Relaxed structures from a DFT study of interstitial H in amorphous In-Ga oxide (In:Ga = 1:1)

They can include metastable forms and reference structures, such as a clean host or a free molecule. Learned potentials proposed many of the starting structures, and made any amorphous part.

A periodic cell (Ga36In36O108), relaxed in r2SCAN:
180
Lattice="13.1988 0 0 0 13.1988 0 0 0 13.1988" pbc="T T T"
Ga 7.48 12.27 0.116
O 6.476 3.478 0.18
In 12.362 9.702 0.205
In 7.019 7.551 0.253
In 4.888 10.07 0.255
Ga 10.506 13.031 0.377
Ga 6.031 1.635 0.525
Ga 5.188 4.777 0.522
O 2.888 6.359 0.513
O 9.029 6.947 0.557
O 2.966 9.229 0.604
O 11.859 11.849 0.834
O 1.543 12.002 1.039
In 8.697 3.018 1.213
O 1.257 4.395 1.249
O 12.864 1.363 1.287
O 6.579 9.256 1.362
O 9.988 1.244 1.52
O 5.959 6.131 1.555
O 4.075 11.232 1.712
Ga 0.001 12.737 1.726
O 4.803 0.945 1.752
O 12.022 6.995 1.776
Ga 10.212 7.518 1.819
O 10.694 9.301 1.829
O 0.536 9.514 1.823
O 4.118 4.048 1.94
Ga 2.332 10.419 1.9
O 7.17 12.239 1.919
O 10.746 3.993 1.982
In 12.73 5.112 2.068
O 7.234 1.902 2.22
Ga 11.545 2.267 2.333
In 2.815 5.742 2.528
Ga 4.07 2.327 2.668
Ga 13.169 8.084 2.84
O 8.165 4.269 2.865
In 5.307 12.279 2.934
Ga 6.948 9.264 3.116
In 8.378 0.346 3.233
O 12.879 3.479 3.346
O 2.462 1.733 3.382
Ga 5.854 6.252 3.417
O 0.918 6.556 3.387
Ga 9.764 4.874 3.495
O 9.835 6.73 3.458
O 10.025 12.306 3.544
O 13.046 12.455 3.506
O 4.16 7.032 3.586
In 10.586 10.297 3.634
O 2.422 10.148 3.744
Ga 6.916 3.136 3.766
O 11.167 1.583 3.94
Ga 1.336 3.07 3.927
O 7.021 7.581 3.873
O 8.566 9.692 4.109
O 5.678 10.182 4.071
O 5.161 2.483 4.162
O 2.483 4.487 4.253
O 12.493 9.035 4.259
Ga 11.496 13.018 4.488
O 6.104 4.829 4.632
O 7.054 12.52 4.638
O 8.062 1.961 4.697
In 3.992 8.924 4.687
In 0.652 10.834 4.656
O 4.307 12.881 4.676
O 10.549 4.32 5.024
In 8.772 7.677 5.119
In 2.589 0.73 5.302
O 11.609 11.113 5.387
In 11.95 2.713 5.546
In 4.269 3.796 5.548
In 1.392 6.147 5.525
O 0.855 2.245 5.561
O 2.471 7.962 5.732
In 7.476 10.706 5.712
Ga 5.711 13.074 5.808
O 1.387 12.419 5.877
O 8.462 5.911 6.055
O 11.591 0.518 6.179
O 0.012 4.662 6.367
O 10.254 8.366 6.409
In 12.154 9.037 6.447
Ga 7.765 1.925 6.504
Ga 6.842 5.248 6.642
O 4.948 9.532 6.619
O 3.267 2.187 6.684
Ga 9.672 4.489 6.66
O 2.867 5.029 6.73
O 5.437 6.729 6.686
O 0.791 10.071 6.685
O 6.01 1.377 6.77
O 7.637 8.847 6.817
O 8.057 3.632 6.985
O 0.194 7.376 7.036
O 9.057 11.301 7.151
O 6.291 11.805 7.164
O 10.924 3.097 7.315
O 5.416 4.191 7.254
In 11.046 12.106 7.302
In 1.546 3.358 7.357
Ga 1.867 8.655 7.385
O 3.69 12.599 7.444
Ga 6.002 8.27 7.485
Ga 1.843 11.65 7.469
O 8.761 0.89 7.641
Ga 4.034 6.052 7.728
Ga 4.657 10.984 7.794
In 12.366 5.768 8.02
In 9.375 9.337 8.119
O 2.917 10.216 8.082
O 10.297 5.484 8.15
O 11.484 10.198 8.228
In 4.512 1.216 8.296
Ga 10.218 1.823 8.375
O 2.905 7.401 8.36
O 7.142 5.599 8.57
In 7.833 12.403 8.649
O 11.291 0.385 8.886
O 0.992 4.806 8.914
O 0.915 12.106 9.014
Ga 5.776 4.211 9.117
Ga 8.793 6.138 9.065
O 1.097 2.176 9.152
O 5.877 8.203 9.322
O 4.367 2.958 9.363
O 1.1 9.035 9.41
O 4.469 5.543 9.48
O 9.368 7.811 9.538
O 6.252 0.373 9.628
O 8.261 10.509 9.668
O 4.965 10.814 9.691
Ga 1.48 0.486 9.808
In 1.526 6.862 9.791
O 12.606 6.805 9.895
In 12.804 10.42 9.924
O 3.315 0.575 10.044
O 9.598 2.527 9.962
In 2.944 9.826 10.197
Ga 0.796 3.692 10.378
O 8.86 13.041 10.429
O 6.778 3.409 10.486
In 6.612 9.656 10.647
Ga 10.692 13.188 10.564
In 7.772 1.581 10.796
O 8.858 5.499 10.843
In 4.949 6.964 10.835
O 11.184 11.435 10.76
In 4.865 12.609 11.023
O 12.377 3.246 11.163
In 10.452 4.019 11.17
O 2.951 7.851 11.154
In 3.782 2.517 11.269
O 1.141 5.444 11.494
In 9.537 10.401 11.488
O 0.949 0.18 11.586
Ga 12.745 6.516 11.735
In 9.72 7.31 11.716
O 3.248 11.269 11.733
Ga 7.46 4.484 11.814
O 1.746 2.925 11.869
O 8.144 8.832 11.934
O 0.496 10.476 11.871
O 11.024 8.953 11.974
O 11.162 0.828 12.134
O 6.33 5.933 12.143
O 5.45 8.557 12.115
O 11.193 5.756 12.204
O 4.904 1.143 12.257
O 3.951 4.359 12.344
O 6.219 11.365 12.254
In 13.092 1.752 12.441
Ga 1.6 11.829 12.389
O 8.919 3.468 12.465
O 0.366 7.817 12.722
O 7.501 0.871 12.821
Ga 2.193 4.707 12.888
Ga 2.19 7.863 12.923
O 9.227 11.778 13.066

A periodic cell (Ga36HIn36O108, charge +1), relaxed in r2SCAN:
181
Lattice="13.1988 0 0 0 13.1988 0 0 0 13.1988" pbc="T T T"
O 6.26 3.482 0.059
Ga 7.473 12.249 0.083
In 12.367 9.663 0.187
In 4.848 10.056 0.242
In 6.964 7.535 0.269
O 0.623 3.817 0.41
Ga 10.496 12.94 0.362
Ga 6.027 1.642 0.5
Ga 5.026 4.75 0.521
O 2.3 6.172 0.648
O 3.004 9.039 0.689
O 8.974 6.912 0.765
O 11.823 11.718 0.821
O 1.542 11.885 1.037
O 10.976 3.47 1.245
O 12.958 1.158 1.279
In 8.944 2.876 1.298
In 12.414 5 1.307
O 6.566 9.255 1.351
O 5.799 6.119 1.528
O 9.789 0.913 1.595
O 4.778 0.951 1.719
O 4.049 11.156 1.738
Ga 13.184 12.575 1.71
O 3.85 4.032 1.814
O 0.535 9.416 1.801
O 12.004 6.908 1.86
O 10.699 9.28 1.874
Ga 2.314 10.307 1.905
O 7.116 12.223 1.881
Ga 10.214 7.516 1.979
O 7.221 1.975 2.122
Ga 11.916 2.29 2.303
Ga 3.994 2.332 2.602
In 2.869 5.897 2.628
O 8.31 4.237 2.885
Ga 13.175 8.014 2.877
In 5.258 12.307 2.896
O 12.963 3.717 3.042
Ga 6.964 9.291 3.101
In 8.354 0.292 3.164
O 2.378 1.8 3.315
Ga 5.881 6.298 3.403
O 1.112 6.723 3.491
O 12.977 12.323 3.494
O 4.233 7.123 3.621
Ga 6.921 3.116 3.669
O 9.881 6.854 3.652
In 10.642 10.308 3.661
O 9.974 12.273 3.73
O 11.354 1.612 3.846
O 7.107 7.581 3.794
O 2.412 10.128 3.764
Ga 1.292 3.206 3.852
O 5.135 2.54 4.051
Ga 9.331 5.148 4.064
O 8.567 9.745 4.13
O 5.711 10.173 4.114
O 2.525 4.526 4.239
O 12.483 9.021 4.273
Ga 11.495 13.045 4.457
O 8.043 1.939 4.635
O 6.132 4.84 4.557
O 6.965 12.557 4.593
O 4.233 12.913 4.621
In 4.003 8.983 4.728
In 0.665 10.816 4.698
O 10.535 4.235 5.083
In 2.502 0.77 5.199
In 8.748 7.824 5.214
O 0.82 2.299 5.443
In 4.281 3.79 5.509
In 1.413 6.211 5.534
O 11.645 11.075 5.479
In 11.933 2.676 5.579
O 8.485 5.807 5.711
In 7.454 10.779 5.678
O 2.562 7.981 5.827
Ga 5.616 13.067 5.792
O 1.359 12.455 5.891
O 11.546 0.558 6.143
O 0.023 4.668 6.281
Ga 7.753 1.895 6.445
Ga 6.881 5.252 6.534
O 10.274 8.328 6.532
In 12.174 9.054 6.471
O 3.251 2.188 6.602
O 5.988 1.384 6.716
O 2.901 5.051 6.71
O 5.492 6.745 6.658
O 4.947 9.536 6.679
O 0.829 10.086 6.725
Ga 9.73 4.346 6.75
O 7.65 8.875 6.836
O 8.068 3.616 6.943
O 0.213 7.384 7.053
O 9.047 11.352 7.137
O 5.491 4.195 7.17
O 6.29 11.823 7.157
In 1.557 3.377 7.257
In 11.056 12.135 7.289
O 11.003 3.071 7.43
Ga 1.921 8.698 7.435
O 3.724 12.581 7.393
Ga 6.015 8.274 7.516
Ga 1.872 11.697 7.482
O 8.755 0.925 7.641
Ga 4.051 6.099 7.694
Ga 4.671 10.984 7.844
In 12.366 5.731 7.918
O 10.286 5.551 8.042
In 9.386 9.443 8.099
In 4.497 1.21 8.249
O 2.914 10.253 8.171
O 11.486 10.224 8.256
O 7.281 5.659 8.447
O 2.936 7.414 8.419
Ga 10.217 1.791 8.452
In 7.831 12.417 8.645
O 0.954 4.843 8.815
O 11.281 0.338 8.922
O 1.059 2.154 8.98
Ga 5.853 4.224 9.02
O 0.925 12.148 9.028
Ga 8.882 6.045 9.14
O 4.435 2.981 9.258
O 5.933 8.175 9.345
O 4.583 5.557 9.402
O 1.074 9.007 9.421
H 10.668 7.574 9.472
O 9.699 7.776 9.524
O 6.25 0.377 9.614
In 1.449 6.877 9.744
O 8.28 10.44 9.67
O 4.978 10.814 9.722
Ga 1.484 0.55 9.828
O 12.384 6.808 9.828
In 12.845 10.508 9.9
O 3.327 0.583 9.978
O 9.563 2.541 9.999
Ga 0.747 3.639 10.194
In 2.91 9.802 10.273
O 6.816 3.456 10.425
O 8.87 13.032 10.402
Ga 10.706 13.148 10.63
In 6.588 9.655 10.677
In 7.754 1.569 10.771
In 4.914 6.934 10.842
O 11.182 11.38 10.823
O 9.012 5.492 10.9
O 12.363 3.163 11.013
In 4.843 12.631 11.02
In 3.916 2.642 11.187
O 2.907 7.801 11.207
O 1.05 5.5 11.344
In 10.463 3.865 11.369
O 1.876 2.957 11.534
In 9.544 10.293 11.496
O 0.965 0.272 11.621
Ga 12.675 6.537 11.644
O 0.53 10.494 11.839
O 3.253 11.264 11.779
Ga 7.364 4.424 11.893
O 8.147 8.688 11.888
In 9.708 7.179 12.012
O 10.986 8.826 12.027
O 6.41 5.986 12.085
O 5.417 8.545 12.113
O 11.169 0.827 12.185
O 4.855 1.181 12.229
O 3.872 4.597 12.238
O 6.2 11.337 12.235
Ga 1.589 11.884 12.381
In 13.187 1.942 12.545
O 8.804 3.445 12.536
O 11.314 5.64 12.463
O 0.281 7.846 12.632
Ga 2.038 4.62 12.714
O 7.443 0.836 12.761
Ga 2.087 7.793 12.951
O 9.194 11.695 13.014

A periodic cell (Ga36HIn36O108, charge +1), relaxed in HSE06:
181
Lattice="13.1988 0 0 0 13.1988 0 0 0 13.1988" pbc="T T T"
O 6.219 3.474 0.061
Ga 7.46 12.264 0.056
In 12.379 9.663 0.181
In 6.972 7.518 0.268
In 4.88 10.036 0.264
O 0.6 3.819 0.388
Ga 10.481 12.921 0.356
Ga 6.01 1.638 0.497
Ga 4.99 4.735 0.551
O 2.317 6.174 0.656
O 3.018 9.051 0.668
O 8.978 6.931 0.78
O 11.809 11.707 0.82
O 1.531 11.873 1.014
O 12.968 1.146 1.255
In 8.968 2.86 1.326
O 10.994 3.446 1.28
In 12.395 4.996 1.282
O 6.569 9.223 1.362
O 5.809 6.098 1.525
O 9.731 0.878 1.572
O 4.757 0.983 1.728
O 4.055 11.158 1.722
Ga 13.177 12.563 1.693
O 0.543 9.4 1.783
O 7.073 12.251 1.849
O 3.833 4.046 1.856
O 12.012 6.89 1.882
O 10.713 9.264 1.912
Ga 2.317 10.305 1.886
Ga 10.226 7.507 1.998
O 7.216 1.984 2.114
Ga 12.004 2.31 2.311
Ga 3.982 2.349 2.636
In 2.856 5.908 2.645
O 8.338 4.203 2.919
Ga 13.178 8.019 2.88
In 5.229 12.336 2.873
O 13.015 3.739 3.024
In 8.329 0.269 3.147
Ga 6.955 9.264 3.113
O 2.375 1.83 3.372
Ga 5.884 6.286 3.403
O 1.13 6.751 3.514
O 12.973 12.298 3.474
O 4.241 7.123 3.609
Ga 6.926 3.103 3.675
O 9.882 6.834 3.661
O 2.416 10.123 3.745
In 10.625 10.304 3.671
O 9.963 12.266 3.704
O 11.412 1.592 3.821
O 7.117 7.559 3.795
Ga 1.295 3.24 3.914
O 5.133 2.566 4.068
Ga 9.348 5.13 4.089
O 8.555 9.733 4.135
O 5.702 10.135 4.121
O 2.535 4.553 4.272
O 12.507 9.041 4.271
Ga 11.489 13.021 4.428
O 8.017 1.897 4.634
O 6.143 4.842 4.566
O 6.949 12.523 4.572
O 4.238 12.934 4.61
In 3.997 8.977 4.722
In 0.68 10.82 4.681
O 10.555 4.206 5.096
In 2.516 0.786 5.224
In 8.752 7.813 5.212
O 0.793 2.332 5.487
In 4.296 3.805 5.537
In 1.432 6.231 5.549
O 11.626 11.079 5.46
In 11.903 2.611 5.597
O 8.504 5.805 5.723
In 7.437 10.76 5.671
O 2.577 7.986 5.839
Ga 5.622 13.056 5.78
O 1.38 12.459 5.868
O 11.512 0.531 6.115
O 0.058 4.733 6.301
Ga 7.744 1.891 6.446
O 10.274 8.371 6.499
In 12.175 9.08 6.451
O 3.241 2.208 6.614
Ga 6.903 5.244 6.55
O 5.985 1.363 6.717
O 2.923 5.054 6.735
O 5.503 6.731 6.694
O 4.946 9.531 6.685
O 0.835 10.103 6.704
Ga 9.758 4.333 6.761
O 7.651 8.872 6.826
O 8.093 3.608 6.919
O 0.218 7.434 7.057
O 9.031 11.355 7.134
O 6.287 11.812 7.143
O 5.525 4.173 7.184
In 1.548 3.41 7.268
In 11.032 12.131 7.274
O 10.991 3.031 7.438
Ga 1.909 8.706 7.436
O 3.726 12.587 7.388
Ga 6.021 8.278 7.513
Ga 1.868 11.702 7.467
O 8.725 0.928 7.659
Ga 4.053 6.111 7.719
Ga 4.665 10.985 7.836
In 12.396 5.782 7.922
O 10.329 5.545 8.033
In 9.387 9.457 8.08
In 4.497 1.218 8.246
O 11.494 10.24 8.229
O 2.908 10.261 8.159
O 2.919 7.413 8.426
Ga 10.189 1.778 8.477
O 7.322 5.646 8.451
In 7.816 12.402 8.638
O 0.944 4.856 8.835
O 11.246 0.316 8.913
O 1.047 2.171 8.974
Ga 5.874 4.227 9.035
O 0.917 12.167 9.003
Ga 8.924 6.059 9.126
O 4.487 2.962 9.295
O 5.937 8.188 9.344
O 4.609 5.563 9.414
O 1.086 9.031 9.432
H 10.677 7.613 9.46
O 9.712 7.801 9.473
O 6.233 0.353 9.609
O 8.274 10.432 9.665
O 4.972 10.807 9.715
Ga 1.476 0.562 9.81
O 12.411 6.834 9.837
In 1.456 6.9 9.768
In 12.846 10.528 9.877
O 3.317 0.595 9.959
O 9.554 2.518 10.035
Ga 0.721 3.641 10.195
In 2.927 9.802 10.252
O 6.861 3.461 10.431
O 8.847 13.03 10.38
Ga 10.678 13.115 10.621
In 7.722 1.546 10.737
In 6.592 9.66 10.676
In 4.948 6.952 10.832
O 11.147 11.345 10.778
O 9.088 5.519 10.876
O 12.341 3.178 11.028
In 4.816 12.626 11.011
In 3.883 2.62 11.193
O 2.935 7.811 11.202
In 10.441 3.877 11.37
O 1.057 5.521 11.352
O 1.855 2.961 11.52
In 9.542 10.262 11.498
O 0.961 0.285 11.602
Ga 12.682 6.552 11.651
O 3.213 11.278 11.726
O 0.471 10.53 11.83
Ga 7.328 4.395 11.94
O 8.154 8.671 11.877
In 9.713 7.165 12.04
O 6.433 5.992 12.068
O 5.439 8.547 12.115
O 10.975 8.81 12.067
O 11.169 0.782 12.171
O 4.828 1.163 12.227
O 6.179 11.334 12.232
O 3.852 4.551 12.27
Ga 1.567 11.889 12.357
In 13.171 1.935 12.527
O 11.336 5.649 12.479
O 8.82 3.546 12.607
O 0.307 7.861 12.619
O 7.415 0.848 12.73
Ga 2.022 4.622 12.716
Ga 2.108 7.788 12.948
O 9.173 11.691 12.982

A periodic cell (Ga36HIn36O108, charge +1), relaxed in r2SCAN:
181
Lattice="13.1988 0 0 0 13.1988 0 0 0 13.1988" pbc="T T T"
O 6.316 3.505 0.057
Ga 7.492 12.282 0.142
In 7.016 7.558 0.228
In 12.314 9.63 0.243
In 4.873 10.082 0.224
O 0.633 3.817 0.4
Ga 10.549 12.965 0.386
Ga 6.036 1.673 0.503
Ga 5.069 4.755 0.507
O 9.055 6.961 0.597
O 2.957 9.093 0.563
O 2.255 6.156 0.652
O 11.892 11.726 0.798
O 1.57 11.912 1.078
O 10.938 3.482 1.239
O 12.939 1.158 1.31
In 8.907 2.869 1.251
In 12.392 4.987 1.272
O 6.542 9.228 1.371
O 5.916 6.09 1.479
O 4.777 0.931 1.695
O 9.851 0.929 1.657
O 3.881 4.016 1.793
O 0.542 9.368 1.777
O 4.069 11.074 1.8
Ga 0.005 12.588 1.757
O 12.009 6.897 1.853
Ga 10.213 7.509 1.901
O 10.749 9.275 1.908
Ga 2.296 10.292 1.868
O 7.143 12.213 1.941
O 7.225 1.952 2.124
Ga 11.831 2.272 2.301
Ga 3.986 2.308 2.585
In 2.82 5.807 2.624
O 8.284 4.232 2.86
Ga 13.178 7.981 2.888
In 5.259 12.321 2.887
O 12.934 3.686 3.019
Ga 6.967 9.299 3.113
In 8.399 0.278 3.197
O 2.376 1.737 3.283
Ga 5.913 6.268 3.338
O 4.245 7.081 3.43
O 1.092 6.671 3.507
O 12.995 12.293 3.538
O 9.819 6.875 3.583
Ga 6.922 3.096 3.66
O 2.37 10.102 3.725
In 10.707 10.249 3.748
Ga 1.256 3.127 3.811
O 7.069 7.588 3.818
O 10.01 12.22 3.845
O 11.341 1.612 3.88
O 5.135 2.509 4.03
Ga 9.308 5.165 4.021
O 8.588 9.742 4.11
O 2.502 4.436 4.208
O 5.704 10.143 4.157
O 12.54 8.991 4.308
O 6.104 4.828 4.531
In 4.011 8.928 4.455
Ga 11.534 13.064 4.489
O 8.05 1.92 4.627
O 6.981 12.549 4.605
O 4.21 12.866 4.618
In 0.7 10.778 4.787
O 10.485 4.248 5.061
In 2.465 0.713 5.192
In 8.721 7.83 5.215
O 0.805 2.213 5.402
In 4.234 3.741 5.467
In 11.923 2.723 5.577
In 1.346 6.2 5.566
O 11.786 10.999 5.588
O 8.447 5.813 5.68
O 2.674 7.894 5.651
In 7.629 10.846 5.689
Ga 5.591 12.983 5.795
O 1.366 12.391 5.979
O 11.551 0.547 6.179
O 13.165 4.543 6.274
Ga 7.708 1.853 6.43
Ga 6.823 5.26 6.479
O 10.254 8.462 6.464
O 3.232 2.139 6.589
O 5.468 6.78 6.614
In 12.247 8.997 6.555
O 5.941 1.34 6.677
Ga 9.632 4.35 6.714
O 2.835 5.029 6.67
O 7.569 8.926 6.801
O 4.592 9.483 6.835
O 7.964 3.602 6.875
O 1.155 9.934 6.865
O 0.067 7.228 6.98
O 6.279 11.746 7.111
In 1.533 3.317 7.229
O 5.369 4.279 7.151
Ga 2.752 8.851 7.22
O 9.078 11.331 7.202
In 11.065 12.114 7.316
O 10.921 3.082 7.4
O 3.713 12.524 7.434
Ga 5.967 8.3 7.487
O 8.706 0.9 7.639
Ga 4.083 5.983 7.646
Ga 1.919 11.666 7.595
In 12.259 5.63 7.909
O 10.186 5.557 7.996
Ga 4.714 11.024 8.009
In 4.499 1.217 8.248
In 9.396 9.361 8.182
O 2.951 7.385 8.33
O 11.535 10.231 8.31
Ga 10.182 1.771 8.402
O 7.225 5.607 8.41
H 0.852 9.217 8.545
O 2.981 10.3 8.617
In 7.77 12.397 8.712
O 0.955 4.787 8.76
O 11.248 0.34 8.931
O 1.062 2.135 8.983
Ga 5.867 4.255 9.015
Ga 8.81 6.13 9.112
O 0.893 12.178 9.067
O 4.438 3.009 9.221
O 5.864 8.241 9.311
O 4.552 5.564 9.408
O 0.793 9.018 9.501
O 6.275 0.524 9.591
In 1.427 6.8 9.575
O 9.343 7.809 9.58
O 8.343 10.503 9.699
O 5.412 11.076 9.704
O 12.472 6.697 9.78
Ga 1.514 0.571 9.858
O 3.354 0.581 9.98
O 9.626 2.467 10.02
In 12.717 10.704 10.01
Ga 0.773 3.636 10.188
O 6.799 3.486 10.436
O 8.827 13.049 10.474
In 2.559 9.822 10.611
Ga 10.644 0.131 10.661
In 6.644 9.65 10.666
In 7.76 1.628 10.807
In 4.88 6.989 10.803
O 8.995 5.463 10.867
O 12.384 3.178 11.006
O 11.182 11.584 10.991
In 4.941 12.69 11.035
In 3.965 2.697 11.163
O 2.799 7.783 11.162
In 10.476 3.903 11.338
O 1.11 5.488 11.306
O 1.914 2.957 11.523
In 9.52 10.436 11.521
Ga 12.715 6.495 11.593
O 0.98 0.31 11.657
Ga 7.421 4.5 11.848
In 9.715 7.313 11.758
O 0.761 10.534 11.754
O 3.364 11.355 11.845
O 6.421 6.039 12.023
O 8.14 8.83 11.97
O 11.003 8.977 11.952
O 5.393 8.573 12.078
O 11.159 0.933 12.245
O 4.879 1.239 12.226
O 3.897 4.623 12.243
O 6.23 11.382 12.311
O 11.328 5.66 12.417
Ga 1.695 11.998 12.442
O 8.808 3.412 12.48
In 13.175 1.975 12.57
O 0.242 7.869 12.579
Ga 2.055 4.61 12.69
O 7.464 0.861 12.801
Ga 2.035 7.755 12.953
O 9.221 11.741 13.117

A periodic cell (Ga36HIn36O108, charge +1), relaxed in HSE06:
181
Lattice="13.1988 0 0 0 13.1988 0 0 0 13.1988" pbc="T T T"
O 6.282 3.504 0.04
Ga 7.475 12.291 0.125
In 7.01 7.551 0.237
In 4.878 10.069 0.234
In 12.284 9.609 0.268
O 0.598 3.809 0.363
Ga 10.524 12.95 0.385
Ga 6.029 1.68 0.494
Ga 5.048 4.749 0.521
O 9.047 6.978 0.611
O 2.957 9.087 0.558
O 2.229 6.153 0.66
O 11.868 11.709 0.79
O 1.542 11.895 1.044
In 12.376 4.998 1.221
O 12.948 1.147 1.284
In 8.946 2.851 1.291
O 10.968 3.462 1.276
O 6.531 9.208 1.383
O 5.922 6.074 1.484
O 9.786 0.882 1.645
O 4.769 0.963 1.7
Ga 13.185 12.574 1.734
O 3.867 4.03 1.815
O 0.531 9.345 1.76
Ga 2.279 10.29 1.841
O 4.048 11.089 1.769
O 12.004 6.88 1.871
Ga 10.208 7.499 1.92
O 10.747 9.261 1.94
O 7.098 12.238 1.92
O 7.223 1.971 2.11
Ga 11.955 2.319 2.317
Ga 3.987 2.329 2.605
In 2.803 5.813 2.629
O 8.318 4.204 2.898
Ga 13.172 7.978 2.897
In 5.22 12.335 2.859
O 13.017 3.729 2.996
Ga 6.943 9.287 3.132
In 8.369 0.25 3.186
O 2.389 1.764 3.33
Ga 5.911 6.265 3.342
O 4.24 7.075 3.409
O 1.109 6.697 3.534
O 12.977 12.273 3.512
O 9.813 6.864 3.596
Ga 6.934 3.086 3.661
O 2.347 10.097 3.697
O 7.069 7.58 3.825
In 10.697 10.254 3.758
O 10.007 12.22 3.833
O 11.413 1.626 3.86
Ga 1.283 3.158 3.869
O 5.139 2.543 4.038
Ga 9.324 5.156 4.054
O 8.572 9.741 4.122
O 5.651 10.114 4.137
O 2.529 4.464 4.236
O 12.539 9.009 4.301
In 3.973 8.916 4.412
O 6.116 4.84 4.544
Ga 11.53 13.071 4.456
O 8.027 1.874 4.621
O 6.985 12.501 4.603
O 4.227 12.889 4.607
In 0.699 10.791 4.777
O 10.503 4.234 5.084
In 2.492 0.73 5.212
In 8.72 7.828 5.219
O 0.806 2.233 5.435
In 4.25 3.759 5.485
In 11.921 2.695 5.609
In 1.362 6.218 5.583
O 11.785 11 5.579
O 8.465 5.818 5.7
O 2.704 7.898 5.664
In 7.649 10.839 5.711
Ga 5.606 12.961 5.788
O 1.397 12.395 5.949
O 11.537 0.532 6.15
O 13.177 4.558 6.296
Ga 7.705 1.843 6.427
Ga 6.837 5.256 6.488
O 10.248 8.484 6.456
In 12.24 9.013 6.535
O 3.237 2.16 6.599
O 5.944 1.316 6.676
Ga 9.646 4.335 6.731
O 2.844 5.04 6.69
O 5.487 6.776 6.65
O 7.974 3.593 6.839
O 7.576 8.928 6.804
O 1.181 9.946 6.843
O 0.053 7.25 6.942
O 4.606 9.487 6.874
O 6.29 11.738 7.114
In 1.538 3.342 7.241
O 5.381 4.28 7.165
Ga 2.773 8.861 7.228
O 9.081 11.33 7.216
In 11.057 12.115 7.297
O 10.898 3.04 7.405
O 3.724 12.526 7.428
Ga 5.977 8.31 7.497
Ga 1.929 11.668 7.575
O 8.685 0.898 7.653
Ga 4.096 5.987 7.662
In 12.281 5.668 7.904
O 10.218 5.533 8.011
Ga 4.718 11.031 8.019
In 4.514 1.226 8.247
In 9.406 9.361 8.186
O 2.946 7.383 8.332
O 11.547 10.243 8.283
Ga 10.155 1.758 8.432
O 7.259 5.582 8.414
H 0.861 9.212 8.525
O 2.978 10.313 8.625
In 7.765 12.385 8.715
O 0.955 4.801 8.775
O 11.223 0.321 8.927
O 1.053 2.151 8.973
Ga 5.888 4.262 9.032
O 0.89 12.205 9.026
Ga 8.837 6.126 9.114
O 4.484 2.997 9.252
O 5.888 8.246 9.322
O 4.576 5.574 9.422
O 0.794 9.026 9.478
O 6.268 0.51 9.589
In 1.447 6.802 9.595
O 9.364 7.808 9.572
O 8.346 10.494 9.706
O 5.425 11.085 9.706
Ga 1.515 0.584 9.834
O 12.502 6.718 9.77
O 3.352 0.589 9.957
O 9.604 2.469 10.042
In 12.736 10.73 9.965
Ga 0.749 3.639 10.185
O 6.84 3.492 10.443
O 8.817 13.053 10.453
In 2.544 9.822 10.605
Ga 10.632 0.082 10.658
In 6.641 9.661 10.672
In 7.738 1.613 10.782
In 4.907 7.007 10.798
O 9.012 5.472 10.87
O 12.361 3.184 11.008
O 11.168 11.533 10.953
In 4.926 12.69 11.032
In 3.942 2.69 11.171
O 2.807 7.794 11.162
In 10.455 3.907 11.342
O 1.103 5.505 11.313
O 1.899 2.965 11.502
In 9.518 10.402 11.525
O 0.983 0.321 11.632
Ga 12.71 6.519 11.581
O 0.767 10.555 11.698
In 9.69 7.301 11.774
O 3.353 11.36 11.819
Ga 7.411 4.488 11.882
O 6.426 6.043 12.026
O 8.127 8.815 11.962
O 10.97 8.947 12.008
O 5.397 8.578 12.08
O 11.16 0.885 12.233
O 4.854 1.23 12.222
O 3.872 4.595 12.268
O 6.209 11.379 12.315
O 11.339 5.665 12.41
Ga 1.69 12.003 12.412
In 13.155 1.961 12.544
O 8.828 3.479 12.552
O 0.242 7.884 12.57
Ga 2.033 4.608 12.686
O 7.435 0.863 12.769
Ga 2.03 7.75 12.951
O 9.197 11.737 13.083
